Relaxed surfaces of Ti4N5H (I4)

Miller indices refer to the conventional cell with roughly a = 6.7 Å, c = 4.2 Å. A slab's termination, or an adsorbate's site, needn't be the most stable one. Unless it was free, the lattice is the bulk crystal's, which may come from another functional.

A (130) slab (4 H, 20 N and 16 Ti atoms), relaxed in RPBE:
40
Lattice="4.1728 0 0 2.0864 10.718 0 0 0 21.2925" pbc="T T F"
H 5.138 6.437 7.146
N 4.16 0.013 7.255
N 1.975 6.426 7.383
N 2.082 2.133 7.456
N 4.152 4.127 7.471
Ti 2.12 4.352 7.483
N 4.161 8.744 7.47
Ti 2.088 0.008 7.568
Ti 4.161 2.091 7.62
Ti 2.092 8.594 7.559
N 2.085 4.301 9.448
Ti 4.175 4.389 9.532
N 2.077 8.515 9.523
Ti 4.169 8.468 9.515
N 1.931 0.014 9.571
Ti 2.086 2.21 9.647
N 4.165 2.197 9.577
Ti 2.069 6.4 9.61
H 2.983 10.705 9.58
N 4.16 6.433 9.65
Ti 4.172 2.077 11.646
N 4.16 8.573 11.642
N 2.079 2.091 11.715
H 2.983 4.3 11.713
N 4.017 4.273 11.721
Ti 2.069 8.605 11.683
N 2.077 6.49 11.77
Ti 4.169 6.537 11.777
Ti 4.175 10.616 11.76
N 2.085 10.704 11.845
Ti 2.075 2.196 13.672
Ti 4.174 4.279 13.724
Ti 2.092 6.412 13.734
N 2.066 0.16 13.821
N 4.169 2.154 13.836
N 4.161 6.262 13.823
Ti 2.12 10.653 13.809
N 1.975 8.579 13.909
N 2.073 4.275 14.037
H 5.138 8.568 14.147

A (130) slab with N added as an adsorbate (8 H, 41 N and 32 Ti atoms), relaxed in RPBE with the first 40 atoms held:
81
Lattice="8.3457 0 0 2.0864 10.718 0 0 0 21.2925" pbc="T T F"
H 5.138 6.437 5.896
H 9.311 6.437 5.896
N 4.16 0.013 6.005
N 8.333 0.013 6.005
N 1.975 6.426 6.133
N 6.148 6.426 6.133
N 2.082 2.133 6.206
N 6.255 2.133 6.206
N 4.152 4.127 6.221
N 8.325 4.127 6.221
Ti 2.12 4.352 6.233
Ti 6.293 4.352 6.233
N 4.161 8.744 6.22
N 8.334 8.744 6.22
Ti 2.088 0.008 6.318
Ti 6.261 0.008 6.318
Ti 2.092 8.594 6.309
Ti 6.265 8.594 6.309
Ti 4.161 2.091 6.37
Ti 8.334 2.091 6.37
N 2.085 4.301 8.198
N 6.258 4.301 8.198
N 1.931 0.014 8.321
N 6.104 0.014 8.321
N 4.165 2.197 8.327
N 8.338 2.197 8.327
Ti 4.175 4.389 8.282
Ti 8.348 4.389 8.282
N 2.077 8.515 8.273
Ti 4.169 8.468 8.265
N 6.25 8.515 8.273
Ti 8.342 8.468 8.265
H 2.983 10.705 8.33
H 7.156 10.705 8.33
Ti 2.086 2.21 8.397
Ti 6.259 2.21 8.397
Ti 2.069 6.4 8.36
N 4.16 6.433 8.4
Ti 6.242 6.4 8.36
N 8.332 6.433 8.4
Ti 4.159 2.063 10.408
Ti 8.356 2.059 10.408
H 7.164 4.301 10.446
Ti 2.072 8.612 10.43
N 4.164 8.567 10.382
Ti 6.246 8.611 10.425
N 8.339 8.572 10.39
Ti 8.378 10.625 10.444
N 2.076 2.077 10.471
N 6.248 2.105 10.46
H 2.97 4.284 10.46
N 4.004 4.265 10.474
N 8.198 4.28 10.457
N 2.078 6.492 10.518
Ti 4.165 6.532 10.536
N 6.25 6.493 10.517
Ti 8.347 6.536 10.525
Ti 4.154 10.65 10.602
N 6.285 10.701 10.612
N 10.413 10.69 10.589
Ti 6.247 2.25 12.406
N 2.082 0.039 12.534
Ti 2.037 2.203 12.533
N 8.311 2.193 12.534
Ti 4.149 4.265 12.475
Ti 8.346 4.281 12.456
Ti 2.086 6.401 12.481
Ti 6.266 6.39 12.48
N 6.272 0.145 12.599
N 4.172 2.123 12.604
N 4.162 6.261 12.566
N 8.338 6.27 12.563
Ti 6.445 10.634 12.585
Ti 10.393 10.633 12.65
N 1.964 8.57 12.659
N 6.186 8.579 12.66
N 2.07 4.266 12.788
N 6.244 4.279 12.766
H 9.298 8.528 12.888
H 5.181 8.564 12.91
N 1.73 0.44 13.751

A (130) slab with N added as an adsorbate (8 H, 41 N and 32 Ti atoms), relaxed in RPBE with the first 40 atoms held:
81
Lattice="8.3457 0 0 2.0864 10.718 0 0 0 21.2925" pbc="T T F"
H 5.138 6.437 5.896
H 9.311 6.437 5.896
N 4.16 0.013 6.005
N 8.333 0.013 6.005
N 1.975 6.426 6.133
N 6.148 6.426 6.133
N 2.082 2.133 6.206
N 6.255 2.133 6.206
N 4.152 4.127 6.221
N 8.325 4.127 6.221
Ti 2.12 4.352 6.233
Ti 6.293 4.352 6.233
N 4.161 8.744 6.22
N 8.334 8.744 6.22
Ti 2.088 0.008 6.318
Ti 6.261 0.008 6.318
Ti 2.092 8.594 6.309
Ti 6.265 8.594 6.309
Ti 4.161 2.091 6.37
Ti 8.334 2.091 6.37
N 2.085 4.301 8.198
N 6.258 4.301 8.198
N 1.931 0.014 8.321
N 6.104 0.014 8.321
N 4.165 2.197 8.327
N 8.338 2.197 8.327
Ti 4.175 4.389 8.282
Ti 8.348 4.389 8.282
N 2.077 8.515 8.273
Ti 4.169 8.468 8.265
N 6.25 8.515 8.273
Ti 8.342 8.468 8.265
H 2.983 10.705 8.33
H 7.156 10.705 8.33
Ti 2.086 2.21 8.397
Ti 6.259 2.21 8.397
Ti 2.069 6.4 8.36
N 4.16 6.433 8.4
Ti 6.242 6.4 8.36
N 8.332 6.433 8.4
Ti 4.162 2.06 10.406
Ti 8.359 2.061 10.406
Ti 2.061 8.612 10.423
N 4.154 8.57 10.381
Ti 6.242 8.612 10.431
N 8.323 8.571 10.394
N 2.082 2.079 10.471
N 6.255 2.104 10.461
H 2.978 4.295 10.454
N 4.012 4.281 10.458
H 7.178 4.289 10.467
N 8.212 4.265 10.47
N 2.079 6.497 10.515
Ti 4.17 6.541 10.533
N 6.253 6.488 10.517
Ti 8.344 6.53 10.528
Ti 8.316 10.624 10.453
Ti 4.18 10.651 10.594
N 6.266 10.688 10.593
N 10.396 10.703 10.608
Ti 6.253 2.249 12.409
N 2.078 0.038 12.526
Ti 2.118 2.204 12.531
N 4.197 2.192 12.536
Ti 4.172 4.284 12.458
Ti 8.374 4.266 12.472
Ti 2.093 6.407 12.48
Ti 6.276 6.384 12.479
N 6.238 0.145 12.6
N 8.34 2.131 12.599
N 4.163 6.275 12.564
N 8.343 6.256 12.569
Ti 6.31 10.622 12.649
Ti 10.264 10.64 12.589
N 1.947 8.576 12.665
N 6.176 8.568 12.661
N 2.083 4.268 12.781
N 6.254 4.281 12.765
H 5.177 8.527 12.936
H 9.285 8.519 12.908
N 2.419 0.436 13.745

A (130) slab with N added as an adsorbate (8 H, 41 N and 32 Ti atoms), relaxed in RPBE with the first 40 atoms held:
81
Lattice="8.3457 0 0 2.0864 10.718 0 0 0 21.2925" pbc="T T F"
H 5.138 6.437 5.896
H 9.311 6.437 5.896
N 4.16 0.013 6.005
N 8.333 0.013 6.005
N 1.975 6.426 6.133
N 6.148 6.426 6.133
N 2.082 2.133 6.206
N 6.255 2.133 6.206
N 4.152 4.127 6.221
N 8.325 4.127 6.221
Ti 2.12 4.352 6.233
Ti 6.293 4.352 6.233
N 4.161 8.744 6.22
N 8.334 8.744 6.22
Ti 2.088 0.008 6.318
Ti 6.261 0.008 6.318
Ti 2.092 8.594 6.309
Ti 6.265 8.594 6.309
Ti 4.161 2.091 6.37
Ti 8.334 2.091 6.37
N 2.085 4.301 8.198
N 6.258 4.301 8.198
N 1.931 0.014 8.321
N 6.104 0.014 8.321
N 4.165 2.197 8.327
N 8.338 2.197 8.327
Ti 4.175 4.389 8.282
Ti 8.348 4.389 8.282
N 2.077 8.515 8.273
Ti 4.169 8.468 8.265
N 6.25 8.515 8.273
Ti 8.342 8.468 8.265
H 2.983 10.705 8.33
H 7.156 10.705 8.33
Ti 2.086 2.21 8.397
Ti 6.259 2.21 8.397
Ti 2.069 6.4 8.36
N 4.16 6.433 8.4
Ti 6.242 6.4 8.36
N 8.332 6.433 8.4
Ti 4.169 2.091 10.383
Ti 8.345 2.068 10.387
Ti 2.07 8.61 10.429
N 4.166 8.57 10.408
Ti 6.248 8.595 10.376
N 8.33 8.572 10.397
N 2.074 2.091 10.459
N 6.252 2.091 10.463
H 2.976 4.302 10.457
N 4.009 4.267 10.475
H 7.155 4.293 10.454
N 8.188 4.273 10.469
N 2.077 6.492 10.514
Ti 4.17 6.528 10.531
N 6.247 6.487 10.516
Ti 8.339 6.526 10.528
Ti 4.196 10.613 10.534
Ti 8.32 10.619 10.542
N 6.253 10.695 10.635
N 10.428 10.7 10.596
Ti 2.037 2.217 12.42
Ti 6.283 2.216 12.424
Ti 4.148 4.276 12.483
Ti 8.356 4.287 12.475
Ti 6.245 6.277 12.483
Ti 2.087 6.395 12.478
Ti 4.169 0.137 12.639
N 2.052 0.175 12.577
N 6.265 0.188 12.58
N 4.159 2.134 12.609
N 8.343 2.159 12.572
N 4.139 6.255 12.569
N 8.361 6.264 12.568
Ti 2.108 10.646 12.555
N 1.973 8.585 12.653
N 2.075 4.271 12.796
N 6.244 4.252 12.821
N 6.246 8.253 12.935
H 9.306 8.564 12.875
N 6.217 9.164 13.83
H 6.155 8.834 14.808
